Relaxed structures from a DFT study of an adatom of N on free-standing monolayer 2H-MoS2

They can include metastable forms and reference structures, such as a clean host or a free molecule. Learned potentials proposed many of the starting structures, and made any amorphous part.

A slab (Mo36NS72, charge +2, net moment 1 μB), relaxed in r2SCAN+rVV10:
109
Lattice="19.0338 0 0 -9.5169 16.4837 0 0 0 19" pbc="T T F"
S 3.151 1.845 7.629
S 6.329 1.845 7.591
S 9.501 1.838 7.569
S 12.671 1.836 7.573
S 15.845 1.841 7.595
S -1.583 4.57 7.619
S 4.745 4.581 7.627
S 7.91 4.591 7.589
S 11.081 4.592 7.567
S 14.263 4.593 7.573
S -3.166 7.325 7.581
S 0.016 7.298 7.623
S 3.177 7.31 7.636
S 6.334 7.332 7.619
S 9.496 7.338 7.589
S 12.676 7.337 7.569
S -4.755 10.068 7.569
S -1.567 10.06 7.584
S 1.609 10.06 7.615
S 4.775 10.078 7.636
S 7.922 10.084 7.627
S 11.084 10.08 7.591
S -6.341 12.811 7.581
S -3.158 12.812 7.567
S 0.021 12.811 7.584
S 3.205 12.821 7.623
S 9.495 12.832 7.628
S -7.946 15.577 7.648
S -4.748 15.57 7.581
S -1.58 15.568 7.569
S 1.59 15.564 7.58
S 4.768 15.57 7.618
S -0.004 1.799 7.702
S 1.59 4.532 7.664
S 6.387 12.841 7.663
S 7.957 15.588 7.701
Mo 6.359 0.001 9.134
Mo 9.516 0.004 9.128
Mo 12.674 0.013 9.144
Mo 7.926 2.753 9.139
Mo 11.084 2.759 9.124
Mo 14.239 2.768 9.138
Mo 9.506 5.501 9.139
Mo 12.67 5.506 9.124
Mo 15.843 5.502 9.145
Mo 11.096 8.244 9.139
Mo 14.272 8.241 9.128
Mo -6.338 10.976 9.134
Mo -3.164 10.982 9.127
Mo 0.009 10.984 9.15
Mo -4.74 13.726 9.129
Mo -1.576 13.733 9.127
Mo 1.594 13.74 9.15
Mo 15.834 0.06 9.193
Mo 1.594 2.711 9.241
Mo 4.759 2.745 9.179
Mo 17.382 2.741 9.193
Mo -0.008 5.473 9.193
Mo 3.172 5.483 9.204
Mo 6.341 5.496 9.171
Mo -1.585 8.234 9.15
Mo 1.591 8.233 9.181
Mo 4.761 8.241 9.189
Mo 7.928 8.244 9.171
Mo 3.183 10.99 9.181
Mo 6.355 10.995 9.203
Mo 9.519 10.99 9.178
Mo -7.91 13.708 9.162
Mo 7.966 13.748 9.24
Mo 4.773 13.755 9.193
Mo -6.31 16.48 9.163
Mo -9.508 16.478 9.27
S 6.366 1.822 10.706
S 9.512 1.835 10.687
S 12.65 1.852 10.692
S 15.766 1.886 10.745
S -1.632 4.603 10.731
S 4.775 4.573 10.743
S 7.938 4.576 10.708
S 11.092 4.586 10.686
S 14.238 4.603 10.692
S -3.188 7.334 10.698
S -0.011 7.326 10.729
S 3.173 7.327 10.748
S 6.352 7.322 10.736
S 9.523 7.322 10.707
S 12.684 7.329 10.687
S -4.749 10.066 10.686
S -1.588 10.072 10.698
S 1.582 10.076 10.726
S 4.758 10.073 10.748
S 7.944 10.062 10.743
S 11.122 10.06 10.706
S -6.304 12.79 10.698
S -3.156 12.811 10.684
S 0 12.823 10.698
S 3.167 12.831 10.729
S -7.787 15.485 10.709
S -4.711 15.549 10.698
S -1.574 15.564 10.686
S 1.572 15.578 10.697
S 4.715 15.595 10.731
S 3.211 1.806 10.758
S 1.581 4.57 10.764
S 6.35 12.83 10.764
S 9.558 12.8 10.757
S -0.169 1.874 10.877
S 7.81 15.693 10.877
N 18.61 0.244 11.433

A slab (Mo36NS72, charge +2, net moment 1 μB), relaxed in r2SCAN+rVV10:
109
Lattice="19.0338 0 0 -9.5169 16.4837 0 0 0 19" pbc="T T F"
S 6.342 1.835 7.547
S 9.517 1.834 7.537
S 4.761 4.574 7.546
S 7.931 4.578 7.533
S 11.102 4.579 7.534
S -3.173 7.322 7.541
S 0.002 7.318 7.547
S 3.175 7.322 7.542
S 6.347 7.324 7.537
S 9.517 7.324 7.534
S 12.688 7.325 7.536
S -4.762 10.074 7.541
S -1.586 10.073 7.539
S 1.591 10.073 7.541
S 4.763 10.071 7.545
S -3.177 12.825 7.548
S 0.003 12.824 7.541
S -1.588 15.571 7.542
S 1.586 15.572 7.545
S 3.165 1.827 7.58
S 12.691 1.835 7.554
S 15.863 1.826 7.58
S -1.586 4.566 7.574
S 1.589 4.57 7.57
S 14.274 4.574 7.552
S 7.936 10.072 7.554
S 11.099 10.074 7.552
S -6.355 12.826 7.574
S 3.187 12.829 7.558
S 6.359 12.82 7.584
S 9.513 12.824 7.58
S -4.764 15.574 7.57
S 4.766 15.58 7.584
S 0.001 1.789 7.673
S -7.967 15.589 7.673
S 7.941 15.573 7.667
Mo 6.354 0.006 9.109
Mo 9.515 0.004 9.098
Mo 12.672 0.007 9.115
Mo 4.769 2.752 9.117
Mo 7.934 2.751 9.095
Mo 11.097 2.753 9.098
Mo 14.266 2.754 9.126
Mo 0.001 5.5 9.12
Mo 3.183 5.499 9.109
Mo 6.35 5.494 9.095
Mo 9.517 5.494 9.091
Mo 12.683 5.496 9.096
Mo 15.852 5.501 9.11
Mo -1.586 8.242 9.097
Mo 1.59 8.241 9.099
Mo 4.762 8.237 9.098
Mo 7.933 8.233 9.098
Mo 11.102 8.234 9.096
Mo 14.273 8.24 9.095
Mo -3.172 10.988 9.098
Mo 0.002 10.99 9.095
Mo 3.176 10.986 9.103
Mo 6.343 10.969 9.115
Mo 9.519 10.977 9.126
Mo 12.69 10.977 9.11
Mo -4.753 13.733 9.12
Mo -1.584 13.739 9.099
Mo 1.586 13.74 9.103
Mo 4.764 13.739 9.132
Mo 3.203 0.008 9.156
Mo 15.829 0.039 9.171
Mo 1.609 2.768 9.156
Mo 17.427 2.754 9.161
Mo 7.949 13.688 9.171
Mo 11.1 13.714 9.161
Mo 9.485 16.465 9.295
S 6.364 1.84 10.665
S 9.514 1.837 10.655
S 12.663 1.843 10.67
S 3.212 1.854 10.709
S 15.826 1.872 10.723
S 0.007 1.974 10.725
S -1.602 4.616 10.685
S 1.605 4.62 10.685
S 4.776 4.59 10.664
S 7.936 4.581 10.652
S 11.096 4.584 10.653
S 14.257 4.598 10.667
S -3.176 7.337 10.658
S 0.001 7.34 10.662
S 3.178 7.333 10.659
S 6.348 7.32 10.654
S 9.518 7.316 10.653
S 12.687 7.324 10.653
S 7.928 10.044 10.67
S 11.111 10.047 10.667
S -4.751 10.064 10.658
S -1.584 10.074 10.652
S 1.585 10.073 10.655
S 4.749 10.055 10.663
S -6.32 12.787 10.685
S -3.159 12.813 10.662
S 0 12.819 10.655
S 3.162 12.814 10.667
S 6.316 12.768 10.692
S 9.535 12.769 10.723
S -7.803 15.501 10.726
S -4.713 15.562 10.685
S -1.577 15.569 10.659
S 1.567 15.568 10.663
S 4.699 15.568 10.692
S 7.785 15.483 10.778
N 9.049 16.214 11.467

A slab (Mo36NS72, charge +2, net moment 1 μB), relaxed in r2SCAN+rVV10:
109
Lattice="19.0338 0 0 -9.5169 16.4837 0 0 0 19" pbc="T T F"
S 0.008 1.832 7.181
S 3.174 1.831 7.18
S 6.345 1.832 7.174
S 9.517 1.832 7.174
S 12.688 1.831 7.18
S 15.854 1.832 7.181
S -1.586 4.568 7.183
S 1.589 4.576 7.177
S 4.76 4.578 7.174
S 7.931 4.578 7.173
S 11.102 4.578 7.174
S 14.273 4.576 7.177
S -3.173 7.321 7.176
S 0.001 7.321 7.176
S 3.174 7.324 7.175
S 6.346 7.324 7.174
S 9.516 7.325 7.174
S 12.687 7.324 7.175
S -4.763 10.074 7.176
S -1.586 10.073 7.176
S 1.59 10.074 7.176
S 4.761 10.071 7.177
S 7.931 10.072 7.18
S 11.1 10.071 7.178
S -6.353 12.825 7.183
S -3.175 12.823 7.176
S 0.003 12.823 7.176
S 3.181 12.825 7.183
S 6.348 12.813 7.181
S 9.514 12.813 7.182
S -7.926 15.573 7.181
S -4.759 15.571 7.177
S -1.586 15.569 7.174
S 1.586 15.57 7.177
S 4.754 15.573 7.181
S 7.931 15.567 7.246
Mo 3.18 0.002 8.739
Mo 6.346 0.002 8.73
Mo 9.515 0.002 8.73
Mo 12.682 0.002 8.739
Mo 4.762 2.749 8.731
Mo 7.931 2.748 8.728
Mo 11.1 2.749 8.731
Mo 17.448 2.737 8.741
Mo 1.592 2.752 8.739
Mo 14.269 2.752 8.739
Mo 0.003 5.491 8.732
Mo 3.176 5.494 8.73
Mo 6.346 5.493 8.728
Mo 9.516 5.493 8.728
Mo 12.686 5.494 8.73
Mo 15.859 5.491 8.732
Mo -1.586 8.239 8.728
Mo 1.588 8.24 8.729
Mo 4.76 8.238 8.73
Mo 7.931 8.237 8.731
Mo 11.101 8.238 8.73
Mo 14.273 8.24 8.729
Mo -3.174 10.99 8.728
Mo 0.002 10.989 8.728
Mo 3.176 10.988 8.732
Mo 6.343 10.981 8.739
Mo 9.518 10.981 8.739
Mo 12.685 10.988 8.733
Mo -4.76 13.739 8.732
Mo -1.586 13.738 8.729
Mo 1.588 13.739 8.732
Mo 4.767 13.74 8.741
Mo 11.095 13.741 8.741
Mo 0.043 0.024 8.754
Mo 15.818 0.024 8.754
Mo 7.931 13.686 8.754
S 3.183 1.837 10.292
S 6.348 1.833 10.284
S 9.514 1.833 10.284
S 12.678 1.837 10.292
S 0.013 1.854 10.305
S 15.848 1.854 10.305
S -1.586 4.577 10.288
S 1.592 4.586 10.289
S 4.762 4.58 10.284
S 7.931 4.578 10.282
S 11.1 4.58 10.284
S 14.27 4.586 10.289
S -3.173 7.325 10.283
S 0.001 7.325 10.283
S 3.174 7.325 10.283
S 6.345 7.322 10.284
S 9.517 7.322 10.284
S 12.688 7.325 10.283
S -4.759 10.072 10.283
S -1.586 10.073 10.28
S 1.587 10.072 10.283
S 4.755 10.064 10.289
S 7.931 10.06 10.292
S 11.107 10.064 10.289
S -6.345 12.821 10.289
S -3.172 12.821 10.283
S 0 12.821 10.282
S 3.173 12.82 10.288
S 6.331 12.797 10.305
S 9.53 12.797 10.305
S -7.904 15.567 10.306
S -4.749 15.569 10.289
S -1.586 15.569 10.283
S 1.577 15.568 10.289
S 4.732 15.567 10.305
S 7.93 15.567 10.26
N 7.93 15.565 11.827

A slab (Mo36NS72, net moment 1 μB), relaxed in r2SCAN+rVV10:
109
Lattice="19.0338 0 0 -9.5169 16.4837 0 0 0 19" pbc="T T F"
S 3.174 1.833 7.205
S 6.346 1.831 7.207
S 9.518 1.831 7.209
S 12.69 1.831 7.211
S 15.857 1.837 7.202
S 0.002 1.851 7.189
S -1.587 4.581 7.21
S 1.588 4.584 7.206
S 4.759 4.579 7.206
S 7.932 4.578 7.208
S 11.104 4.578 7.209
S 14.275 4.581 7.21
S -3.172 7.327 7.211
S -0.001 7.328 7.21
S 3.171 7.327 7.208
S 6.344 7.325 7.206
S 9.518 7.325 7.207
S 12.691 7.325 7.21
S -4.757 10.073 7.211
S -1.586 10.073 7.212
S 1.585 10.073 7.21
S 4.755 10.07 7.207
S 7.93 10.071 7.205
S 11.108 10.069 7.207
S -6.342 12.819 7.21
S -3.171 12.819 7.211
S 0 12.82 7.211
S 3.17 12.82 7.21
S 6.328 12.809 7.189
S 9.532 12.81 7.195
S -7.915 15.561 7.195
S -4.753 15.566 7.207
S -1.585 15.566 7.21
S 1.584 15.567 7.21
S 4.751 15.569 7.203
S 7.925 15.571 7.227
Mo 0.025 0.03 8.739
Mo 7.918 13.699 8.739
Mo 3.177 -0.002 8.758
Mo 6.346 0 8.764
Mo 9.517 0 8.766
Mo 15.839 0.014 8.766
Mo -1.583 2.745 8.76
Mo 4.76 2.748 8.761
Mo 7.931 2.747 8.764
Mo 11.103 2.747 8.765
Mo 1.585 2.751 8.76
Mo 14.277 2.751 8.766
Mo -3.173 5.495 8.766
Mo 0.001 5.496 8.764
Mo 3.173 5.495 8.763
Mo 6.345 5.494 8.763
Mo 9.517 5.494 8.764
Mo 12.689 5.494 8.766
Mo -4.758 8.242 8.767
Mo -1.586 8.242 8.767
Mo 1.586 8.242 8.765
Mo 4.758 8.24 8.763
Mo 7.931 8.24 8.762
Mo 11.104 8.24 8.764
Mo -6.344 10.988 8.766
Mo -3.172 10.989 8.768
Mo 0 10.989 8.767
Mo 3.172 10.987 8.765
Mo 6.341 10.988 8.76
Mo 9.521 10.986 8.758
Mo -7.931 13.737 8.762
Mo -4.757 13.736 8.766
Mo -1.586 13.736 8.768
Mo 1.585 13.737 8.767
Mo 4.762 13.735 8.761
Mo 3.17 16.48 8.766
S 0.002 1.832 10.319
S 3.173 1.832 10.315
S 6.344 1.832 10.319
S 9.517 1.832 10.321
S 12.689 1.832 10.321
S 15.861 1.839 10.322
S -1.584 4.576 10.319
S 1.588 4.579 10.319
S 4.759 4.578 10.319
S 7.93 4.579 10.319
S 11.102 4.579 10.321
S 14.275 4.581 10.323
S -3.172 7.326 10.323
S 0.001 7.325 10.322
S 3.173 7.325 10.32
S 6.345 7.325 10.319
S 9.516 7.326 10.319
S 12.688 7.326 10.322
S -4.759 10.073 10.324
S -1.586 10.073 10.323
S 1.587 10.073 10.322
S 4.759 10.072 10.319
S 7.931 10.072 10.315
S 11.102 10.072 10.32
S -6.347 12.822 10.32
S -3.173 12.821 10.324
S 0 12.82 10.324
S 3.176 12.82 10.319
S 6.346 12.818 10.319
S 9.512 12.815 10.313
S -7.928 15.575 10.313
S -4.757 15.569 10.32
S -1.586 15.569 10.322
S 1.584 15.567 10.323
S 4.752 15.565 10.322
S 7.96 15.55 10.285
N 7.849 15.618 11.811

A slab (Mo36NS72, net moment 1 μB), relaxed in r2SCAN+rVV10:
109
Lattice="19.0338 0 0 -9.5169 16.4837 0 0 0 19" pbc="T T F"
S 6.362 1.818 7.646
S 9.523 1.822 7.633
S 12.689 1.826 7.648
S 4.776 4.589 7.637
S 7.954 4.584 7.626
S 11.127 4.585 7.646
S 3.169 7.347 7.647
S 6.361 7.343 7.626
S 9.542 7.34 7.643
S 4.754 10.083 7.633
S 7.948 10.09 7.646
S 3.153 12.811 7.642
S 6.34 12.822 7.648
S 1.568 15.555 7.642
S 3.192 1.823 7.706
S 15.87 1.831 7.72
S 1.589 4.599 7.707
S 14.303 4.581 7.694
S -3.161 7.301 7.715
S -0.014 7.29 7.717
S 12.711 7.331 7.677
S -4.76 10.072 7.699
S -1.602 10.053 7.694
S 1.564 10.061 7.662
S 11.119 10.088 7.677
S -6.36 12.842 7.715
S -3.197 12.816 7.694
S -0.025 12.805 7.664
S 9.533 12.842 7.694
S -4.796 15.573 7.717
S -1.608 15.554 7.662
S 4.742 15.558 7.651
S 7.935 15.575 7.72
S -1.572 4.517 7.776
S -7.977 15.61 7.775
S 0.039 1.853 7.879
Mo 6.347 0.002 9.23
Mo 11.099 2.744 9.195
Mo 14.241 2.737 9.237
Mo 4.813 2.763 9.21
Mo 7.951 2.751 9.187
Mo 3.213 5.533 9.211
Mo 6.372 5.51 9.181
Mo 9.531 5.5 9.19
Mo 12.694 5.494 9.227
Mo 1.589 8.242 9.23
Mo 11.112 8.246 9.221
Mo 4.772 8.256 9.188
Mo 7.943 8.251 9.191
Mo -0.009 10.982 9.23
Mo 3.164 10.983 9.2
Mo 6.34 10.986 9.195
Mo 9.52 10.993 9.227
Mo -1.596 13.732 9.229
Mo 1.57 13.727 9.204
Mo 4.736 13.721 9.202
Mo 7.905 13.711 9.237
Mo -0.009 16.478 9.2
Mo 3.149 16.471 9.202
Mo 6.297 16.456 9.245
Mo 3.168 0.02 9.304
Mo 1.725 2.827 9.319
Mo -3.165 5.479 9.285
Mo 0.016 5.48 9.304
Mo -4.754 8.237 9.254
Mo -1.588 8.233 9.266
Mo -6.347 10.995 9.254
Mo -3.177 10.986 9.252
Mo -4.767 13.738 9.265
Mo -7.94 13.75 9.285
Mo 17.394 2.667 9.354
Mo 9.421 16.476 9.354
S 7.949 4.588 10.74
S 6.362 7.336 10.74
N -0.678 1.439 10.837
S 6.393 1.847 10.765
S 9.519 1.831 10.75
S 12.647 1.814 10.767
S 15.733 1.787 10.829
S 3.318 1.864 10.829
S 4.815 4.611 10.754
S 11.094 4.573 10.758
S 14.25 4.567 10.804
S 1.687 4.687 10.829
S -3.176 7.324 10.826
S 0.015 7.341 10.821
S 9.516 7.325 10.755
S 12.68 7.321 10.79
S 3.211 7.359 10.766
S -4.762 10.071 10.809
S -1.583 10.077 10.806
S 1.592 10.077 10.776
S 4.76 10.074 10.75
S 7.922 10.068 10.758
S 11.094 10.067 10.79
S -6.348 12.818 10.826
S -3.167 12.821 10.806
S -0.002 12.819 10.777
S 3.155 12.808 10.758
S 6.309 12.792 10.767
S 9.494 12.804 10.804
S 4.704 15.536 10.774
S 7.828 15.478 10.829
S -4.737 15.572 10.82
S -1.58 15.571 10.776
S 1.567 15.558 10.758
S -1.588 4.545 10.865
S -7.96 15.582 10.865
S 0.616 2.184 11.374

A slab (Mo36NS72, charge +1), relaxed in r2SCAN+rVV10:
109
Lattice="19.0338 0 0 -9.5169 16.4837 0 0 0 19" pbc="T T F"
S 7.95 4.571 7.739
S 3.171 7.34 7.738
S 6.357 7.324 7.719
S 9.537 7.318 7.73
S 1.569 10.071 7.748
S 4.747 10.074 7.716
S 7.941 10.069 7.719
S 11.119 10.069 7.743
S 3.157 12.826 7.746
S 6.322 12.81 7.732
S 3.181 1.831 7.817
S 6.354 1.825 7.77
S 9.531 1.827 7.762
S 12.717 1.834 7.798
S 1.586 4.611 7.807
S 4.773 4.575 7.754
S 11.127 4.57 7.761
S 14.3 4.559 7.815
S -3.165 7.301 7.797
S -0.015 7.309 7.799
S 12.707 7.314 7.762
S -4.756 10.07 7.767
S -1.597 10.066 7.772
S -6.348 12.833 7.782
S -3.188 12.829 7.778
S -0.016 12.823 7.762
S 9.532 12.822 7.756
S -7.957 15.594 7.845
S -4.792 15.586 7.815
S -1.6 15.57 7.774
S 1.583 15.573 7.77
S 4.749 15.578 7.791
S 7.905 15.56 7.83
S 15.921 1.84 7.915
S -1.568 4.513 7.905
S 0.028 1.845 8.019
Mo 6.345 0.005 9.342
Mo 9.512 0 9.325
Mo 11.106 2.747 9.328
Mo 4.794 2.758 9.336
Mo 7.946 2.751 9.312
Mo 3.211 5.536 9.316
Mo 6.367 5.503 9.29
Mo 9.529 5.495 9.298
Mo 12.692 5.493 9.335
Mo -4.76 8.242 9.33
Mo -1.59 8.248 9.346
Mo 7.941 8.239 9.275
Mo 11.109 8.237 9.3
Mo 1.591 8.251 9.317
Mo 4.771 8.252 9.277
Mo -3.178 10.991 9.328
Mo -0.006 10.99 9.316
Mo 3.167 10.985 9.291
Mo 6.337 10.97 9.274
Mo 9.521 10.974 9.292
Mo 12.688 10.985 9.319
Mo -4.766 13.737 9.347
Mo -1.594 13.738 9.328
Mo 1.576 13.733 9.315
Mo 4.743 13.72 9.313
Mo 7.903 13.673 9.312
Mo 11.1 13.726 9.35
Mo 3.159 16.478 9.345
Mo 3.161 0.017 9.4
Mo 14.265 2.745 9.398
Mo 1.703 2.846 9.422
Mo 0.008 5.519 9.396
Mo 15.854 5.501 9.391
Mo 6.307 16.446 9.396
Mo 9.455 16.406 9.452
Mo -1.583 2.749 9.571
S 6.361 7.339 10.835
S 9.515 7.329 10.846
S 4.762 10.068 10.838
S 7.927 10.058 10.835
S 6.38 1.844 10.888
S 9.517 1.834 10.879
S 12.653 1.821 10.913
S 3.264 1.854 10.947
S 4.808 4.612 10.868
S 7.945 4.592 10.855
S 11.092 4.585 10.876
S 14.243 4.597 10.933
S 1.683 4.728 10.939
S 12.677 7.334 10.878
S -3.186 7.36 10.912
S 0.012 7.375 10.91
S 3.211 7.371 10.859
S -4.766 10.076 10.882
S -1.587 10.089 10.887
S 1.593 10.084 10.864
S 11.095 10.061 10.86
S -6.347 12.8 10.896
S -3.173 12.818 10.891
S -0.003 12.818 10.876
S 3.16 12.8 10.862
S 6.316 12.759 10.857
S 9.504 12.773 10.873
S 7.824 15.389 10.926
S -7.932 15.529 10.948
S 4.708 15.522 10.912
S -4.745 15.563 10.917
S -1.584 15.566 10.888
S 1.567 15.554 10.885
N -0.559 1.166 10.973
S 15.774 1.804 10.999
S -1.627 4.678 11.005
S 0.285 2.458 11.284

A slab (Mo36NS72, charge +1, net moment 2 μB), relaxed in r2SCAN+rVV10:
109
Lattice="19.0338 0 0 -9.5169 16.4837 0 0 0 19" pbc="T T F"
S 0.009 1.834 7.185
S 3.176 1.833 7.183
S 6.347 1.833 7.176
S 9.516 1.833 7.176
S 12.687 1.833 7.183
S 15.854 1.834 7.185
S -1.585 4.571 7.186
S 1.59 4.579 7.18
S 4.761 4.578 7.176
S 7.931 4.578 7.174
S 11.102 4.578 7.176
S 14.273 4.579 7.18
S -3.172 7.323 7.177
S 0.001 7.323 7.177
S 3.174 7.325 7.176
S 6.346 7.323 7.176
S 9.517 7.323 7.176
S 12.689 7.325 7.176
S -4.76 10.073 7.178
S -1.586 10.073 7.176
S 1.589 10.073 7.177
S 4.76 10.07 7.18
S 7.932 10.069 7.183
S 11.102 10.07 7.181
S -6.35 12.824 7.186
S -3.174 12.822 7.177
S 0.003 12.822 7.177
S 3.179 12.824 7.186
S 6.347 12.812 7.185
S 9.516 12.812 7.186
S -7.924 15.573 7.185
S -4.756 15.57 7.18
S -1.586 15.568 7.176
S 1.585 15.57 7.18
S 4.753 15.573 7.185
S 7.931 15.567 7.249
Mo 3.182 0.002 8.743
Mo 6.348 0.002 8.734
Mo 9.515 0.002 8.734
Mo 12.681 0.002 8.743
Mo 4.764 2.749 8.735
Mo 7.931 2.748 8.732
Mo 11.099 2.749 8.735
Mo 17.448 2.738 8.746
Mo 1.594 2.753 8.743
Mo 14.269 2.753 8.743
Mo 0.003 5.493 8.737
Mo 3.177 5.495 8.734
Mo 6.347 5.493 8.732
Mo 9.516 5.493 8.732
Mo 12.686 5.495 8.734
Mo 15.86 5.493 8.737
Mo -4.759 8.241 8.733
Mo -1.586 8.24 8.732
Mo 1.588 8.241 8.733
Mo 4.76 8.237 8.734
Mo 7.931 8.236 8.735
Mo 11.103 8.237 8.734
Mo -3.173 10.989 8.733
Mo 0.002 10.989 8.732
Mo 3.175 10.987 8.737
Mo 6.343 10.98 8.743
Mo 9.519 10.979 8.743
Mo 12.688 10.987 8.737
Mo -4.757 13.738 8.737
Mo -1.586 13.737 8.733
Mo 1.586 13.738 8.737
Mo 4.766 13.74 8.746
Mo 11.097 13.74 8.746
Mo 0.044 0.025 8.758
Mo 15.819 0.025 8.758
Mo 7.931 13.686 8.758
S 3.186 1.838 10.298
S 6.349 1.833 10.291
S 9.513 1.833 10.291
S 12.677 1.838 10.298
S 0.015 1.855 10.31
S 15.848 1.855 10.31
S -1.585 4.58 10.294
S 1.593 4.588 10.294
S 4.763 4.58 10.291
S 7.931 4.578 10.29
S 11.1 4.58 10.291
S 14.269 4.588 10.294
S -3.172 7.327 10.29
S 0.001 7.327 10.29
S 3.173 7.325 10.29
S 6.345 7.321 10.291
S 9.518 7.321 10.291
S 12.689 7.325 10.291
S -4.757 10.072 10.29
S -1.585 10.073 10.288
S 1.586 10.072 10.29
S 4.754 10.062 10.294
S 7.931 10.058 10.298
S 11.109 10.062 10.295
S -6.343 12.819 10.294
S -3.17 12.819 10.29
S 0 12.819 10.29
S 3.172 12.819 10.294
S 6.331 12.796 10.31
S 9.531 12.796 10.31
S -7.902 15.568 10.31
S -4.746 15.568 10.294
S -1.585 15.568 10.29
S 1.575 15.568 10.294
S 4.731 15.567 10.309
S 7.932 15.567 10.264
N 7.933 15.566 11.826

A slab (Mo36NS72, charge +1), relaxed in HSE06:
109
Lattice="18.902 0 0 -9.451 16.3696 0 0 0 19" pbc="T T F"
S 7.894 4.538 7.749
S 3.147 7.288 7.746
S 6.311 7.272 7.728
S 9.47 7.267 7.739
S 4.714 10.004 7.725
S 7.885 10 7.728
S 6.278 12.722 7.741
S 3.157 1.818 7.828
S 6.309 1.811 7.78
S 9.463 1.813 7.771
S 12.627 1.82 7.806
S 4.738 4.541 7.764
S 11.048 4.537 7.769
S 14.201 4.526 7.822
S 1.574 4.577 7.816
S -3.144 7.25 7.805
S -0.016 7.256 7.807
S 12.618 7.262 7.77
S -4.723 10 7.775
S -1.587 9.996 7.78
S 1.557 10 7.756
S 11.041 9.999 7.752
S -6.304 12.744 7.79
S -3.167 12.74 7.786
S -0.016 12.734 7.77
S 3.135 12.737 7.755
S 9.466 12.734 7.765
S -4.761 15.478 7.824
S -1.59 15.462 7.783
S 1.571 15.465 7.778
S 4.717 15.47 7.799
S 7.852 15.455 7.839
S 15.81 1.826 7.921
S -1.558 4.48 7.912
S -7.904 15.487 7.856
S 0.024 1.83 8.022
Mo 6.3 0.004 9.344
Mo 9.445 -0.001 9.325
Mo 4.759 2.737 9.338
Mo 7.89 2.73 9.314
Mo 11.028 2.726 9.328
Mo 3.186 5.496 9.317
Mo 6.321 5.464 9.291
Mo 9.461 5.456 9.298
Mo 12.604 5.454 9.334
Mo -1.58 8.19 9.345
Mo 1.578 8.193 9.317
Mo 4.736 8.194 9.277
Mo 7.885 8.181 9.276
Mo 11.031 8.18 9.3
Mo 14.175 8.184 9.329
Mo -3.157 10.914 9.328
Mo -0.007 10.914 9.316
Mo 3.144 10.909 9.291
Mo 6.292 10.895 9.275
Mo 9.454 10.899 9.292
Mo 12.6 10.908 9.319
Mo -4.734 13.642 9.348
Mo -1.584 13.642 9.328
Mo 1.564 13.637 9.315
Mo 4.709 13.625 9.314
Mo 7.849 13.581 9.313
Mo 3.136 16.363 9.344
Mo 3.138 0.016 9.403
Mo 14.166 2.725 9.396
Mo 1.683 2.823 9.423
Mo 0.006 5.479 9.396
Mo 15.745 5.462 9.39
Mo 11.023 13.63 9.35
Mo 6.263 16.334 9.396
Mo 9.389 16.296 9.457
Mo -1.573 2.729 9.567
S 7.889 4.56 10.848
S 6.315 7.288 10.828
S 9.448 7.278 10.838
S 4.728 9.998 10.83
S 7.871 9.988 10.827
S 6.272 12.672 10.849
S 3.239 1.842 10.94
S 6.335 1.831 10.882
S 9.45 1.821 10.871
S 12.565 1.808 10.904
S 4.773 4.58 10.861
S 11.014 4.553 10.868
S 14.143 4.564 10.923
S 1.671 4.694 10.932
S -3.164 7.308 10.903
S 0.011 7.324 10.902
S 3.187 7.32 10.851
S 12.589 7.283 10.869
S -4.734 10.005 10.873
S -1.577 10.019 10.878
S 1.581 10.013 10.856
S 11.017 9.991 10.852
S -6.303 12.709 10.888
S -3.151 12.729 10.883
S -0.004 12.728 10.868
S 3.137 12.711 10.855
S 9.437 12.684 10.865
S 7.771 15.286 10.918
S -7.876 15.415 10.941
S 1.555 15.446 10.877
S 4.675 15.414 10.904
S -4.712 15.454 10.91
S -1.574 15.458 10.881
N -0.551 1.158 10.978
S 15.662 1.79 10.989
S -1.617 4.646 10.997
S 0.277 2.45 11.275
